Relaxed crystal structures

Pt12Si5 (P4/n), relaxed in r2SCAN:
{"group": "P4/n", "origin": 2, "cell": {"a": 13.461, "c": 5.561}, "sites": [["Pt", "8g", 0.0366, 0.5964, 0.0387], ["Pt", "8g", 0.0442, 0.0815, 0.3974], ["Pt", "8g", 0.0939, 0.7872, 0.2544], ["Pt", "8g", 0.1036, 0.268, 0.1912], ["Pt", "8g", 0.1028, 0.2852, 0.6914], ["Pt", "8g", 0.1034, 0.7693, 0.7542], ["Si", "2a", 0.25, 0.75, 0], ["Si", "2c", 0.25, 0.25, 0.4441], ["Si", "8g", 0.0581, 0.1367, 0.9339], ["Si", "8g", 0.067, 0.6335, 0.483]]}

Pt5InSi (P4/mmm), relaxed in r2SCAN:
{"group": "P4/mmm", "cell": {"a": 3.96, "c": 7.093}, "sites": [["Pt", "1a", 0, 0, 0], ["Pt", "4i", 0, 0.5, 0.2969], ["In", "1c", 0.5, 0.5, 0], ["Si", "1b", 0, 0, 0.5]]}

Pt5InSi (P4/mmm), relaxed in PBEsol:
{"group": "P4/mmm", "cell": {"a": 3.947, "c": 7.042}, "sites": [["Pt", "1a", 0, 0, 0], ["Pt", "4i", 0, 0.5, 0.296], ["In", "1c", 0.5, 0.5, 0], ["Si", "1b", 0, 0, 0.5]]}

ErPtSi (Pnma), relaxed in r2SCAN:
{"group": "Pnma", "cell": {"a": 6.924, "b": 4.247, "c": 7.399}, "sites": [["Er", "4c", 0.0037, 0.25, 0.2014], ["Pt", "4c", 0.2995, 0.25, 0.9151], ["Si", "4c", 0.1871, 0.25, 0.5885]]}

DyPt2Si2 (I4/mmm), relaxed in r2SCAN:
{"group": "I4/mmm", "cell": {"a": 4.163, "c": 9.819}, "sites": [["Dy", "2a", 0, 0, 0], ["Pt", "4d", 0, 0.5, 0.25], ["Si", "4e", 0, 0, 0.3818]]}

LaPt2Si2 (I4/mmm), relaxed in r2SCAN:
{"group": "I4/mmm", "cell": {"a": 4.3, "c": 9.931}, "sites": [["La", "2a", 0, 0, 0], ["Pt", "4d", 0, 0.5, 0.25], ["Si", "4e", 0, 0, 0.3754]]}

Pt5SiSb (P4/mmm), relaxed in r2SCAN:
{"group": "P4/mmm", "cell": {"a": 3.959, "c": 7.205}, "sites": [["Pt", "1a", 0, 0, 0], ["Pt", "4i", 0, 0.5, 0.2998], ["Si", "1b", 0, 0, 0.5], ["Sb", "1c", 0.5, 0.5, 0]]}

Pt5SnP (P4/mmm), relaxed in r2SCAN:
{"group": "P4/mmm", "cell": {"a": 3.955, "c": 7.11}, "sites": [["Pt", "1a", 0, 0, 0], ["Pt", "4i", 0, 0.5, 0.2997], ["P", "1b", 0, 0, 0.5], ["Sn", "1c", 0.5, 0.5, 0]]}

Pt5AgSi (P4/mmm), relaxed in r2SCAN:
{"group": "P4/mmm", "cell": {"a": 3.925, "c": 7.103}, "sites": [["Pt", "1a", 0, 0, 0], ["Pt", "4i", 0, 0.5, 0.2958], ["Ag", "1c", 0.5, 0.5, 0], ["Si", "1b", 0, 0, 0.5]]}

Pt6Si5 (P21/m), relaxed in r2SCAN:
{"group": "P2_1/m", "cell": {"a": 6.187, "b": 3.522, "c": 15.468, "beta": 93.44}, "sites": [["Pt", "2e", 0.0078, 0.25, 0.2816], ["Pt", "2e", 0.1978, 0.25, 0.9987], ["Pt", "2e", 0.2805, 0.25, 0.8218], ["Pt", "2e", 0.3409, 0.25, 0.1737], ["Pt", "2e", 0.5285, 0.25, 0.577], ["Pt", "2e", 0.8517, 0.25, 0.4479], ["Si", "2e", 0.2221, 0.25, 0.4265], ["Si", "2e", 0.2314, 0.25, 0.6649], ["Si", "2e", 0.5648, 0.25, 0.9356], ["Si", "2e", 0.6845, 0.25, 0.7206], ["Si", "2e", 0.9458, 0.25, 0.1198]]}

Ir2Pt4Si5 (P21/m), relaxed in r2SCAN:
{"group": "P2_1/m", "cell": {"a": 6.239, "b": 3.418, "c": 15.523, "beta": 94.12}, "sites": [["Ir", "2e", 0.0012, 0.25, 0.2833], ["Ir", "2e", 0.2015, 0.25, 0.9981], ["Pt", "2e", 0.285, 0.25, 0.822], ["Pt", "2e", 0.3295, 0.25, 0.1745], ["Pt", "2e", 0.5309, 0.25, 0.577], ["Pt", "2e", 0.844, 0.25, 0.4491], ["Si", "2e", 0.2106, 0.25, 0.4211], ["Si", "2e", 0.2419, 0.25, 0.6677], ["Si", "2e", 0.5618, 0.25, 0.9412], ["Si", "2e", 0.7074, 0.25, 0.7181], ["Si", "2e", 0.946, 0.25, 0.1161]]}

Li4Pt3Si (R32), relaxed in r2SCAN:
{"group": "R32", "cell": {"a": 6.939, "c": 16.32}, "sites": [["Li", "6c", 0, 0, 0.2257], ["Li", "18f", 0.022, 0.2613, 0.9186], ["Pt", "9d", 0.6081, 0, 0], ["Pt", "9e", 0.7387, 0, 0.5], ["Si", "6c", 0, 0, 0.3979]]}

Pt3Si (Pnma), relaxed in r2SCAN:
{"group": "Pnma", "cell": {"a": 5.656, "b": 7.574, "c": 5.54}, "sites": [["Pt", "4c", 0.0043, 0.25, 0.0796], ["Pt", "8d", 0.1807, 0.0482, 0.6867], ["Si", "4c", 0.4127, 0.25, -0.0023]]}

Pt5AlSb (P4/mmm), relaxed in r2SCAN:
{"group": "P4/mmm", "cell": {"a": 4.005, "c": 7.141}, "sites": [["Pt", "1a", 0, 0, 0], ["Pt", "4i", 0, 0.5, 0.2891], ["Al", "1b", 0, 0, 0.5], ["Sb", "1c", 0.5, 0.5, 0]]}
